Relaxed structures from a DFT study of interstitial H in amorphous Ga-Zn oxide (Ga:Zn = 5:1)

They can include metastable forms and reference structures, such as a clean host or a free molecule. Learned potentials proposed many of the starting structures, and made any amorphous part.

A periodic cell (Ga60HO102Zn12, charge -1), relaxed in r2SCAN:
175
Lattice="12.8299 0 0 0 12.8299 0 0 0 12.8299" pbc="T T T"
O 10.051 12.374 0.041
Ga 5.631 3.696 0.133
Ga 1.149 7.607 0.069
O 9.483 8.621 0.09
O 12.144 6.754 0.171
O 0.068 4.03 0.34
Ga 5.527 6.937 0.401
Ga 11.189 8.312 0.529
O 3.701 0.684 0.61
O 3.011 3.264 0.615
O 0.073 11.748 0.663
Ga 0.312 2.244 0.805
O 4.792 5.252 0.775
O 4.193 8.121 0.835
Ga 3.708 11.774 0.996
O 11.456 1.58 1.107
Ga 8.825 4.172 1.123
Ga 2.964 5.043 1.102
Ga 11.594 5.171 1.053
Ga 7.238 1.352 1.168
O 5.475 11.136 1.157
Ga 8.819 11.439 1.287
O 8.871 2.29 1.381
O 5.823 2.482 1.491
Ga 8.337 8.338 1.481
Ga 11.527 12.577 1.532
O 6.772 7.319 1.658
Ga 3.264 1.894 1.84
Zn 0.779 10.104 1.772
O 2.667 10.545 1.773
O 1.577 7.972 1.911
O 7.568 12.644 2.104
O 7.921 10.005 2.185
O 1.419 1.72 2.253
O 10.49 4.33 2.343
O 11.274 8.683 2.35
O 10.323 11.433 2.436
O 7.7 4.56 2.461
O 9.063 6.955 2.523
Zn 3.46 8.868 2.485
Zn 10.362 2.317 2.764
O 2.316 5.15 2.82
O 12.27 6.022 2.796
Ga 6.466 11.1 2.843
Ga 1.172 6.626 3.106
Zn 6.268 3.445 3.216
Ga 7.304 6.21 3.154
O 12.204 0.24 3.326
O 3.876 2.473 3.445
Ga 10.57 7.382 3.438
O 12.798 10.313 3.54
O 4.631 12.401 3.525
O 5.319 9.801 3.712
Ga 10.948 10.199 3.68
Ga 0.963 0.96 3.949
Ga 11.526 4.739 3.998
O 5.875 5.139 3.989
O 9.524 1.088 4.239
O 6.495 1.801 4.237
O 11.607 2.919 4.188
Zn 2.444 3.725 4.167
O 2.761 9.69 4.269
Ga 4.765 1.166 4.421
O 4.192 7.345 4.479
Ga 7.82 0.598 4.614
O 7.234 7.39 4.61
O 9.997 8.851 4.564
Ga 4.097 10.985 4.568
O 7.222 11.68 4.555
O 1.929 12.359 4.745
Ga 11.059 0.262 4.777
O 10.587 6.149 4.836
O 1.345 7.091 4.84
Ga 1.196 10.664 4.773
Ga 5.691 8.481 5.027
O 1.413 2.378 5.055
Ga 4.688 5.716 5.185
O 10.884 11.349 5.357
O 0.058 4.767 5.462
Ga 2.703 8.235 5.544
Ga 8.509 8.4 5.581
H 9.56 3.832 5.666
O 3.524 4.38 5.705
Ga 12.571 2.892 5.792
O 12.377 0.878 5.932
O 7.016 9.385 6.044
O 4.056 1.368 6.14
O 1.259 9.625 6.277
Ga 7.183 11.298 6.415
O 4.22 11.404 6.358
O 7.475 0.4 6.534
Ga 1.082 5.932 6.498
O 4.383 8.787 6.502
Ga 10.873 6.632 6.572
Zn 2.773 12.745 6.585
Ga 4.241 3.066 6.777
O 6.126 3.252 7.017
O 5.339 6.09 6.964
O 2.503 7.064 7.039
O 9.469 7.736 7.016
Ga 9.787 3.874 7.203
O 12.547 7.178 7.19
O 8.794 10.639 7.201
Ga 10.506 11.192 7.17
O 11.563 2.908 7.373
O 8.286 5.323 7.537
Ga 0.182 8.919 7.541
Ga 7.248 1.848 7.614
Ga 12.562 0.553 7.744
Ga 6.577 4.952 7.725
O 1.256 12.247 7.746
Ga 4.624 10.174 7.843
Ga 4.152 7.212 7.913
O 1.222 4.647 7.958
O 10.712 5.414 7.961
O 8.87 2.506 8.116
O 11.49 9.871 8.051
O 6.365 10.815 8.126
O 10.91 12.699 8.16
Ga 7.809 9.662 8.51
O 3.84 3.328 8.574
Ga 9.04 6.654 8.697
Zn 12.647 3.507 8.847
O 7.519 7.873 8.938
O 4.563 8.636 9.03
O 1.226 9.191 9.035
Ga 1.669 10.96 9.028
O 3.509 11.216 9.077
Zn 9.891 1.252 9.235
O 0.249 1.574 9.204
Ga 2.604 4.676 9.16
O 6.337 1.58 9.267
O 3.515 6.228 9.412
Zn 11.991 6.27 9.385
O 6.277 4.597 9.558
O 10.549 7.544 9.604
Ga 5.284 3.051 9.718
Ga 10.637 9.329 9.673
O 8.95 10.026 9.9
Zn 2.194 7.637 9.951
O 8.732 12.74 10.111
O 8.953 5.394 10.24
Zn 6.026 8.081 10.207
O 11.967 4.464 10.431
O 0.753 6.432 10.396
Ga 1.148 0.741 10.538
O 3.043 0.921 10.477
Ga 7.105 0.554 10.64
O 0.886 11.719 10.581
Ga 3.971 12.152 10.621
O 2.039 3.808 10.717
O 10.083 2.38 10.849
Ga 10.218 4.197 10.986
Ga 7.299 5.293 10.996
O 11.126 10.572 10.989
O 5.767 12.167 11.008
Ga 9.378 11.377 11.222
O 4.768 2.954 11.466
O 6.266 6.703 11.549
Ga 0.742 4.931 11.553
O 5.543 9.333 11.621
Ga 2.933 2.426 11.742
O 2.257 8.517 11.667
Ga 12.694 10.861 11.91
O 3.459 11.096 12.049
O 1.173 1.629 12.129
O 7.529 1.3 12.21
Ga 3.786 9.258 12.243
Ga 6.219 10.872 12.314
O 8.007 10.991 12.434
Zn 9.674 1.474 12.486
O 7.337 4.234 12.494
O 10.076 4.785 12.732
O 1.944 5.914 12.724
O 12.78 9.217 12.813

A periodic cell (Ga60HO102Zn12, charge -1), relaxed in HSE06:
175
Lattice="12.8299 0 0 0 12.8299 0 0 0 12.8299" pbc="T T T"
O 12.779 9.225 0.005
O 10.04 12.371 0.042
Ga 5.639 3.69 0.128
Ga 1.147 7.597 0.079
O 9.498 8.617 0.126
O 12.148 6.76 0.184
O 0.057 4.016 0.316
Ga 5.527 6.928 0.395
O 3.7 0.668 0.623
O 3.008 3.253 0.605
Ga 11.2 8.308 0.564
O 4.789 5.246 0.749
O 0.055 11.76 0.653
Ga 0.3 2.235 0.785
O 4.205 8.124 0.821
Ga 3.716 11.761 0.993
O 11.451 1.574 1.103
Ga 8.836 4.177 1.13
Ga 2.969 5.029 1.092
Ga 11.61 5.165 1.057
Ga 7.244 1.356 1.17
O 5.478 11.13 1.156
Ga 8.811 11.437 1.284
O 8.871 2.298 1.382
O 5.839 2.49 1.491
Ga 8.322 8.343 1.484
Ga 11.515 12.578 1.532
O 6.767 7.315 1.651
Ga 3.235 1.883 1.828
Zn 0.776 10.127 1.761
O 2.663 10.547 1.769
O 1.592 7.95 1.912
O 7.563 12.641 2.092
O 1.398 1.71 2.234
O 7.911 10.01 2.179
O 10.487 4.34 2.341
O 11.294 8.657 2.387
O 10.324 11.419 2.423
O 7.702 4.577 2.453
O 9.038 6.973 2.542
Zn 3.439 8.865 2.464
Zn 10.357 2.327 2.771
O 2.361 5.14 2.817
O 12.334 5.948 2.766
Ga 6.466 11.105 2.847
Ga 1.198 6.596 3.101
Zn 6.293 3.447 3.217
Ga 7.289 6.217 3.156
O 12.181 0.258 3.329
O 3.859 2.441 3.43
Ga 10.516 7.418 3.469
O 12.797 10.338 3.53
O 4.636 12.387 3.542
O 5.331 9.801 3.721
Ga 10.953 10.214 3.688
Ga 0.95 0.963 3.936
Ga 11.545 4.75 3.99
O 5.884 5.138 3.996
O 6.488 1.801 4.244
O 11.579 2.935 4.205
Zn 2.467 3.711 4.17
O 9.514 1.084 4.252
O 2.771 9.691 4.268
Ga 4.761 1.161 4.413
O 4.201 7.338 4.492
Ga 7.813 0.608 4.634
O 7.225 7.393 4.62
O 9.962 8.887 4.565
Ga 4.115 10.969 4.58
O 7.217 11.693 4.56
O 1.905 12.365 4.741
Ga 11.055 0.275 4.789
O 10.633 6.176 4.825
O 1.363 7.074 4.83
Ga 1.205 10.66 4.758
O 1.386 2.383 5.031
Ga 5.688 8.481 5.031
Ga 4.699 5.712 5.191
O 10.886 11.36 5.36
O 0.057 4.769 5.469
Ga 2.705 8.226 5.534
Ga 8.492 8.407 5.59
H 9.558 3.876 5.67
O 3.551 4.363 5.701
Ga 12.558 2.9 5.791
O 12.363 0.891 5.948
O 7.009 9.393 6.046
O 4.051 1.372 6.13
O 1.243 9.613 6.25
Ga 7.186 11.301 6.413
O 4.208 11.396 6.364
O 7.466 0.404 6.542
Ga 1.077 5.938 6.497
O 4.379 8.791 6.497
Ga 10.876 6.636 6.574
Zn 2.768 12.741 6.569
Ga 4.254 3.057 6.783
O 6.131 3.25 7.036
O 5.336 6.084 6.972
O 2.504 7.063 7.029
O 9.464 7.728 7.001
Ga 9.794 3.881 7.21
O 12.548 7.186 7.178
O 8.795 10.642 7.196
Ga 10.507 11.191 7.168
O 11.561 2.929 7.373
Ga 0.184 8.924 7.53
Ga 7.253 1.849 7.625
O 8.281 5.326 7.556
Ga 12.568 0.535 7.746
Ga 6.576 4.953 7.736
Ga 4.629 10.171 7.842
O 1.259 12.236 7.751
Ga 4.145 7.213 7.907
O 1.228 4.653 7.959
O 10.706 5.428 7.961
O 11.489 9.869 8.046
O 8.879 2.501 8.104
O 6.367 10.816 8.118
O 10.916 12.691 8.159
Ga 7.813 9.674 8.507
O 3.851 3.331 8.575
Ga 9.04 6.659 8.698
Zn 12.66 3.499 8.844
O 7.535 7.891 8.941
O 4.581 8.63 9.013
O 1.23 9.196 9.017
Ga 1.676 10.959 9.035
O 3.512 11.207 9.087
Zn 9.89 1.253 9.239
O 0.257 1.561 9.197
Ga 2.61 4.676 9.152
O 6.349 1.588 9.279
O 3.499 6.235 9.401
Zn 11.971 6.269 9.405
O 6.28 4.599 9.566
O 10.541 7.557 9.595
Ga 5.291 3.055 9.721
Ga 10.635 9.338 9.666
O 8.957 10.045 9.888
Zn 2.17 7.631 9.958
O 8.733 12.746 10.126
O 8.959 5.397 10.247
Zn 6.035 8.082 10.205
O 11.964 4.46 10.423
O 0.736 6.432 10.411
Ga 1.151 0.732 10.534
O 3.043 0.912 10.483
Ga 7.105 0.554 10.648
O 0.883 11.713 10.584
Ga 3.975 12.147 10.625
O 2.042 3.812 10.707
O 10.086 2.385 10.853
Ga 10.221 4.198 10.994
Ga 7.308 5.295 10.999
O 11.124 10.568 10.988
O 5.768 12.169 11.014
Ga 9.376 11.377 11.226
O 4.766 2.954 11.463
Ga 0.742 4.925 11.547
O 6.279 6.707 11.55
O 5.538 9.34 11.609
Ga 2.93 2.432 11.729
O 2.255 8.504 11.677
Ga 12.683 10.859 11.912
O 3.467 11.087 12.048
O 1.173 1.63 12.115
O 7.527 1.299 12.215
Ga 3.787 9.251 12.232
Ga 6.219 10.868 12.314
O 8.006 10.979 12.431
Zn 9.669 1.474 12.486
O 7.338 4.235 12.489
O 10.083 4.786 12.736
O 1.932 5.9 12.733

A periodic cell (Ga60O102Zn12), relaxed in r2SCAN:
174
Lattice="12.8299 0 0 0 12.8299 0 0 0 12.8299" pbc="T T T"
Ga 5.641 3.694 0.139
Ga 1.173 7.619 0.087
O 9.508 8.622 0.088
O 10.045 12.383 0.067
O 12.168 6.773 0.185
O 0.074 4.039 0.335
Ga 5.542 6.927 0.404
Ga 11.213 8.34 0.547
O 3.72 0.684 0.606
O 3.011 3.266 0.611
O 0.071 11.777 0.701
Ga 0.3 2.243 0.785
O 4.804 5.246 0.79
O 4.208 8.108 0.85
Ga 11.607 5.191 1.044
Ga 3.721 11.776 1.016
O 11.445 1.595 1.112
Ga 8.836 4.163 1.127
Ga 2.974 5.043 1.114
Ga 7.237 1.344 1.183
O 5.484 11.118 1.168
Ga 8.825 11.44 1.312
O 8.875 2.286 1.392
O 5.833 2.49 1.506
Ga 8.367 8.325 1.477
O 6.809 7.293 1.645
Ga 11.514 12.598 1.562
Ga 3.252 1.891 1.83
Zn 0.794 10.121 1.787
O 2.683 10.532 1.773
O 1.583 7.98 1.927
O 7.563 12.639 2.13
O 1.406 1.69 2.222
O 7.945 9.986 2.199
O 10.563 4.301 2.322
O 11.269 8.714 2.369
O 7.769 4.538 2.516
O 9.095 6.952 2.532
Zn 3.482 8.865 2.501
O 10.323 11.45 2.468
Zn 10.34 2.302 2.801
O 2.281 5.148 2.816
O 12.225 6.093 2.848
Ga 6.476 11.051 2.836
Ga 1.165 6.639 3.118
Zn 6.297 3.435 3.226
Ga 7.333 6.203 3.154
O 12.142 0.347 3.373
O 3.826 2.462 3.45
Ga 10.598 7.381 3.455
O 12.805 10.37 3.543
O 4.578 12.391 3.53
O 5.317 9.767 3.706
Ga 10.961 10.208 3.697
Ga 0.963 0.961 3.921
Ga 11.483 4.767 4.011
O 5.884 5.133 3.972
O 6.46 1.782 4.245
Zn 2.416 3.729 4.17
O 9.472 1.044 4.254
O 2.767 9.695 4.286
Ga 4.724 1.158 4.415
O 11.258 3.005 4.428
O 4.195 7.332 4.482
Ga 7.769 0.552 4.589
O 7.255 7.376 4.612
O 10.047 8.84 4.616
Ga 4.126 10.961 4.584
O 7.177 11.637 4.557
Ga 11.024 0.293 4.845
Ga 1.202 10.663 4.792
O 1.87 12.385 4.791
O 10.496 6.12 4.883
O 1.352 7.089 4.853
O 1.276 2.429 4.987
Ga 5.701 8.451 5.029
Ga 4.693 5.697 5.168
O 10.92 11.362 5.392
O 0.022 4.785 5.466
Ga 2.711 8.228 5.557
Ga 8.52 8.396 5.584
O 3.519 4.373 5.698
Ga 12.473 2.925 5.829
O 12.281 0.97 6.052
O 4.008 1.366 6.135
O 7.015 9.358 6.051
O 1.272 9.612 6.289
Ga 7.166 11.264 6.423
O 4.235 11.386 6.374
O 7.442 0.355 6.528
Ga 1.091 5.924 6.493
O 4.394 8.766 6.511
Ga 10.887 6.666 6.578
Zn 2.782 12.713 6.602
Ga 4.223 3.056 6.775
O 5.39 6.069 6.944
O 6.119 3.212 6.994
O 2.523 7.036 7.044
O 9.457 7.729 7.048
O 12.56 7.179 7.186
O 8.792 10.61 7.201
Ga 10.502 11.163 7.187
O 11.425 3.095 7.414
O 8.357 5.203 7.422
Ga 7.194 1.786 7.606
Ga 9.773 3.95 7.649
Ga 0.2 8.915 7.559
Ga 6.611 4.902 7.677
Ga 12.583 0.447 7.787
O 1.272 12.193 7.768
O 1.23 4.609 7.936
Ga 4.181 7.182 7.901
Ga 4.628 10.15 7.86
O 8.847 2.428 8.083
O 10.698 5.547 8.073
O 11.5 9.855 8.071
O 6.37 10.781 8.144
O 10.915 12.647 8.219
Ga 7.821 9.644 8.529
O 3.847 3.329 8.571
Ga 9.091 6.708 8.735
Zn 12.683 3.503 8.87
O 7.535 7.837 8.95
O 4.566 8.606 9.036
O 1.237 9.165 9.059
Ga 1.689 10.927 9.076
O 3.522 11.197 9.098
O 0.24 1.573 9.176
Ga 2.603 4.676 9.153
Zn 9.892 1.197 9.26
O 6.322 1.566 9.275
O 3.556 6.2 9.404
O 6.335 4.573 9.515
Zn 12.013 6.333 9.475
Ga 5.289 3.058 9.712
O 10.563 7.582 9.703
Ga 10.662 9.366 9.712
O 8.957 10.028 9.914
Zn 2.259 7.629 9.962
O 8.717 12.731 10.134
O 8.959 5.338 10.178
Zn 6.017 8.059 10.216
O 11.98 4.475 10.442
O 0.826 6.395 10.372
Ga 1.156 0.752 10.525
O 3.051 0.92 10.473
O 0.887 11.73 10.593
Ga 3.976 12.149 10.639
Ga 7.093 0.554 10.66
O 2.045 3.791 10.704
O 10.075 2.385 10.839
Ga 10.247 4.195 11.021
Ga 7.313 5.276 10.987
O 11.131 10.613 11.017
O 5.77 12.157 11.025
Ga 9.371 11.376 11.252
O 4.781 2.97 11.462
O 6.274 6.676 11.543
Ga 0.781 4.925 11.564
O 5.55 9.314 11.632
Ga 2.948 2.424 11.74
O 2.275 8.512 11.675
Ga 12.697 10.896 11.944
O 1.17 1.638 12.113
O 3.468 11.094 12.066
O 7.527 1.312 12.222
Ga 3.795 9.258 12.271
Ga 6.225 10.856 12.321
Zn 9.668 1.473 12.492
O 7.353 4.238 12.502
O 8.009 10.984 12.461
O 10.068 4.824 12.737
O 1.96 5.92 12.734
O 12.801 9.241 12.826

A periodic cell (Ga60HO102Zn12, charge +1), relaxed in r2SCAN:
175
Lattice="12.8299 0 0 0 12.8299 0 0 0 12.8299" pbc="T T T"
O 9.529 8.521 0.034
O 10.035 12.327 0.02
Ga 5.521 3.675 0.131
Ga 1.18 7.619 0.127
O 10.111 4.689 0.153
O 12.199 6.65 0.225
O 0.13 4.018 0.417
Ga 5.534 6.935 0.386
Ga 11.222 8.234 0.531
O 3.077 3.288 0.59
O 3.766 0.697 0.669
O 0.068 11.68 0.698
Ga 0.262 2.212 0.795
O 4.789 5.253 0.795
O 11.415 1.519 0.953
Ga 8.584 4.081 0.985
O 4.162 7.985 0.956
Ga 7.188 1.282 1.12
Ga 2.964 5.073 1.116
Ga 3.774 11.793 1.055
O 5.525 11.109 1.165
O 8.83 2.252 1.314
Ga 11.661 5.072 1.272
Ga 8.823 11.405 1.256
Ga 8.401 8.27 1.431
O 5.881 2.52 1.502
O 2.796 10.305 1.508
Ga 11.497 12.555 1.486
O 6.87 7.207 1.587
Ga 3.182 1.904 1.831
Zn 0.835 10.051 1.787
O 1.526 7.975 1.961
O 7.579 12.615 2.098
O 1.363 1.647 2.207
O 7.981 9.937 2.156
O 11.293 8.762 2.326
O 9.15 6.937 2.53
O 10.297 11.487 2.454
O 7.955 4.492 2.613
Zn 3.539 8.735 2.619
Zn 10.258 2.173 2.689
O 11.134 3.876 2.704
O 2.21 5.168 2.792
Ga 6.532 10.989 2.802
O 12.118 6.139 2.917
Ga 7.398 6.187 3.142
Ga 1.083 6.638 3.145
Zn 6.365 3.436 3.225
O 11.996 0.53 3.33
O 3.747 2.498 3.442
Ga 10.635 7.449 3.45
O 12.812 10.477 3.501
O 4.44 12.4 3.467
O 5.331 9.765 3.7
Ga 10.965 10.251 3.659
Ga 0.854 1.01 3.921
O 5.895 5.15 3.893
O 9.45 1.126 4.209
O 6.401 1.764 4.199
Zn 2.344 3.757 4.18
O 2.75 9.748 4.244
Ga 11.376 4.801 4.295
Ga 4.653 1.165 4.352
O 4.185 7.363 4.442
Ga 7.743 0.571 4.534
O 7.144 11.652 4.516
O 7.272 7.377 4.589
O 10.034 8.916 4.574
Ga 4.15 10.969 4.567
Ga 10.958 0.302 4.848
Ga 1.183 10.719 4.795
O 1.772 12.463 4.792
O 1.039 2.551 4.893
O 10.5 6.313 4.947
O 1.334 7.117 4.864
Ga 5.728 8.453 5.028
Ga 4.695 5.704 5.098
O 10.914 11.388 5.384
O 10.59 3.541 5.481
O 0.038 4.812 5.548
Ga 2.695 8.274 5.548
Ga 8.546 8.403 5.552
O 3.526 4.381 5.667
O 12.195 1.03 6.029
Ga 12.382 2.98 6.021
O 7.045 9.369 6.027
O 3.959 1.389 6.081
O 1.28 9.637 6.265
O 4.179 11.407 6.345
Ga 7.191 11.282 6.398
O 7.466 0.371 6.466
Ga 1.085 5.993 6.537
O 4.417 8.781 6.49
Zn 2.736 12.746 6.587
Ga 4.282 3.06 6.715
Ga 10.878 6.779 6.659
O 6.162 3.229 6.937
O 5.391 6.071 6.886
O 2.539 7.08 7.034
O 9.417 7.81 7.092
O 12.575 7.239 7.239
O 8.798 10.652 7.192
Ga 10.51 11.21 7.199
Ga 9.962 3.881 7.271
Ga 7.287 1.823 7.537
O 8.383 5.248 7.461
Ga 6.644 4.923 7.629
Ga 0.23 8.972 7.579
O 1.208 12.255 7.733
Ga 12.54 0.595 7.823
O 11.652 2.928 7.758
Ga 4.598 10.192 7.832
O 8.934 2.476 7.946
Ga 4.211 7.192 7.859
O 10.74 5.487 7.992
O 1.258 4.784 8.11
O 11.499 9.87 8.058
O 6.354 10.77 8.096
O 10.916 12.689 8.228
O 3.909 3.279 8.535
Ga 7.805 9.605 8.462
Ga 8.997 6.649 8.707
O 7.439 7.825 8.953
O 4.448 8.639 9.039
O 1.295 9.233 9.047
Ga 1.68 11.01 9.035
O 3.517 11.272 9.045
Zn 0.017 3.473 9.133
Zn 9.917 1.32 9.223
O 6.408 1.556 9.212
Ga 2.779 4.63 9.159
O 0.333 1.528 9.306
H 1.095 6.008 9.36
O 3.613 6.218 9.397
O 6.352 4.568 9.473
Zn 11.839 6.296 9.492
Ga 5.37 3.016 9.676
O 10.466 7.569 9.659
Ga 10.619 9.351 9.663
O 8.923 10.028 9.861
Zn 2.503 7.85 9.964
O 8.803 12.781 10.131
O 0.851 6.504 10.179
Zn 5.927 8.11 10.248
O 8.981 5.393 10.313
O 3.082 0.921 10.503
Ga 7.131 0.503 10.596
Ga 1.202 0.667 10.627
O 12.002 4.597 10.593
O 0.911 11.673 10.63
Ga 4.02 12.15 10.61
O 2.006 3.833 10.685
O 10.085 2.457 10.854
O 5.829 12.079 10.928
Ga 7.27 5.304 10.95
O 11.12 10.563 10.984
Ga 10.243 4.244 11.147
Ga 9.371 11.354 11.201
O 4.759 2.996 11.397
O 6.208 6.665 11.511
Ga 2.939 2.447 11.714
Ga 0.754 4.929 11.66
O 2.297 8.516 11.74
O 5.451 9.237 11.773
Ga 12.683 10.809 11.924
O 3.535 11.168 12.065
O 7.477 1.297 12.166
O 1.211 1.651 12.152
Ga 6.208 10.805 12.284
Zn 9.667 1.422 12.421
O 8.001 10.941 12.411
O 7.258 4.24 12.471
Ga 3.689 9.344 12.562
O 1.977 5.934 12.67
O 12.776 9.147 12.769

A periodic cell (Ga60HO102Zn12, charge +1), relaxed in HSE06:
175
Lattice="12.8299 0 0 0 12.8299 0 0 0 12.8299" pbc="T T T"
O 10.028 12.323 0.02
Ga 5.519 3.672 0.131
Ga 1.179 7.613 0.132
O 9.535 8.505 0.054
O 10.109 4.688 0.158
O 12.198 6.649 0.233
O 0.118 4.01 0.411
Ga 5.536 6.921 0.394
Ga 11.228 8.231 0.542
O 3.072 3.274 0.587
O 3.757 0.682 0.683
O 0.051 11.675 0.689
Ga 0.255 2.206 0.786
O 4.772 5.246 0.783
O 4.186 8.002 0.946
O 11.414 1.508 0.957
Ga 8.58 4.083 0.984
Ga 3.774 11.779 1.044
Ga 7.195 1.287 1.122
Ga 2.952 5.056 1.111
O 5.524 11.108 1.164
O 8.831 2.259 1.315
Ga 11.661 5.068 1.275
Ga 8.817 11.404 1.252
Ga 8.398 8.27 1.44
O 5.894 2.527 1.501
O 2.787 10.308 1.503
Ga 11.487 12.548 1.481
O 6.877 7.195 1.586
Ga 3.162 1.891 1.827
Zn 0.829 10.055 1.78
O 1.535 7.96 1.958
O 7.972 9.94 2.148
O 7.574 12.609 2.079
O 1.347 1.638 2.198
O 11.3 8.757 2.332
O 10.296 11.476 2.445
O 9.144 6.951 2.549
O 7.962 4.503 2.609
Zn 3.533 8.748 2.601
Zn 10.258 2.179 2.693
O 11.134 3.884 2.71
O 2.204 5.156 2.784
Ga 6.534 10.998 2.804
O 12.122 6.138 2.914
Ga 7.399 6.19 3.148
Ga 1.087 6.628 3.142
Zn 6.384 3.44 3.228
O 11.986 0.528 3.332
O 3.732 2.476 3.434
Ga 10.636 7.452 3.453
O 12.812 10.474 3.501
O 4.446 12.398 3.491
O 5.339 9.774 3.706
Ga 10.967 10.252 3.658
Ga 0.844 1.009 3.915
O 5.91 5.151 3.905
O 9.448 1.126 4.222
O 6.4 1.771 4.209
Zn 2.352 3.747 4.188
O 2.76 9.748 4.245
Ga 11.387 4.808 4.297
Ga 4.654 1.168 4.353
O 4.198 7.358 4.451
O 7.144 11.672 4.519
Ga 7.742 0.588 4.563
O 7.269 7.378 4.595
O 10.032 8.92 4.569
Ga 4.159 10.964 4.577
Ga 1.191 10.713 4.784
O 1.755 12.463 4.79
Ga 10.959 0.303 4.852
O 1.022 2.549 4.88
O 10.525 6.322 4.948
O 1.35 7.106 4.856
Ga 5.731 8.459 5.027
Ga 4.71 5.705 5.106
O 10.908 11.392 5.384
O 10.596 3.556 5.486
O 0.05 4.809 5.544
Ga 2.704 8.267 5.539
Ga 8.545 8.405 5.544
O 3.552 4.371 5.66
O 12.186 1.034 6.038
Ga 12.379 2.982 6.019
O 7.054 9.381 6.011
O 3.962 1.396 6.08
O 1.273 9.63 6.247
Ga 7.199 11.284 6.393
O 4.167 11.398 6.352
O 7.462 0.378 6.48
Ga 1.078 6.002 6.534
O 4.421 8.782 6.482
Zn 2.735 12.745 6.576
Ga 4.292 3.058 6.723
Ga 10.876 6.785 6.662
O 5.391 6.066 6.897
O 6.165 3.231 6.96
O 2.542 7.078 7.023
O 9.411 7.807 7.08
O 12.573 7.249 7.221
O 8.8 10.658 7.192
Ga 10.512 11.209 7.196
Ga 9.971 3.885 7.274
O 8.38 5.252 7.483
Ga 7.293 1.828 7.552
Ga 6.644 4.926 7.644
Ga 0.23 8.977 7.566
O 1.214 12.253 7.741
Ga 12.545 0.583 7.821
O 11.657 2.941 7.753
Ga 4.602 10.187 7.831
O 8.941 2.479 7.945
Ga 4.206 7.194 7.852
O 10.738 5.494 7.988
O 1.258 4.792 8.113
O 11.499 9.87 8.053
O 6.357 10.765 8.081
O 10.92 12.685 8.222
O 3.916 3.291 8.539
Ga 7.809 9.614 8.458
Ga 8.994 6.659 8.707
O 7.452 7.842 8.957
O 4.459 8.634 9.024
O 1.294 9.239 9.031
Ga 1.686 11.011 9.04
Zn 0.022 3.47 9.13
O 3.52 11.264 9.054
Zn 9.917 1.32 9.227
O 6.417 1.57 9.225
Ga 2.776 4.635 9.157
O 0.332 1.521 9.3
H 1.076 5.986 9.355
O 3.601 6.223 9.387
O 6.354 4.573 9.486
Zn 11.822 6.292 9.504
O 10.462 7.578 9.644
Ga 5.372 3.024 9.682
Ga 10.617 9.358 9.655
O 8.93 10.043 9.849
Zn 2.475 7.838 9.959
O 8.802 12.787 10.145
O 0.842 6.488 10.169
Zn 5.93 8.11 10.248
O 8.984 5.4 10.325
O 3.077 0.914 10.513
Ga 7.132 0.509 10.605
Ga 1.2 0.665 10.624
O 11.997 4.594 10.596
O 0.907 11.673 10.629
Ga 4.022 12.147 10.613
O 2.005 3.835 10.682
O 10.087 2.462 10.861
O 5.827 12.094 10.94
Ga 7.274 5.311 10.959
O 11.118 10.558 10.983
Ga 10.24 4.245 11.155
Ga 9.371 11.354 11.201
O 4.755 2.996 11.399
O 6.214 6.67 11.521
Ga 2.933 2.449 11.707
Ga 0.747 4.92 11.659
O 2.302 8.496 11.743
O 5.45 9.257 11.751
Ga 12.677 10.804 11.92
O 1.205 1.653 12.143
O 3.537 11.159 12.061
O 7.477 1.301 12.171
Ga 6.21 10.81 12.285
Zn 9.664 1.42 12.422
O 8.002 10.935 12.406
O 7.252 4.247 12.475
Ga 3.698 9.335 12.54
O 1.96 5.921 12.674
O 12.777 9.144 12.769
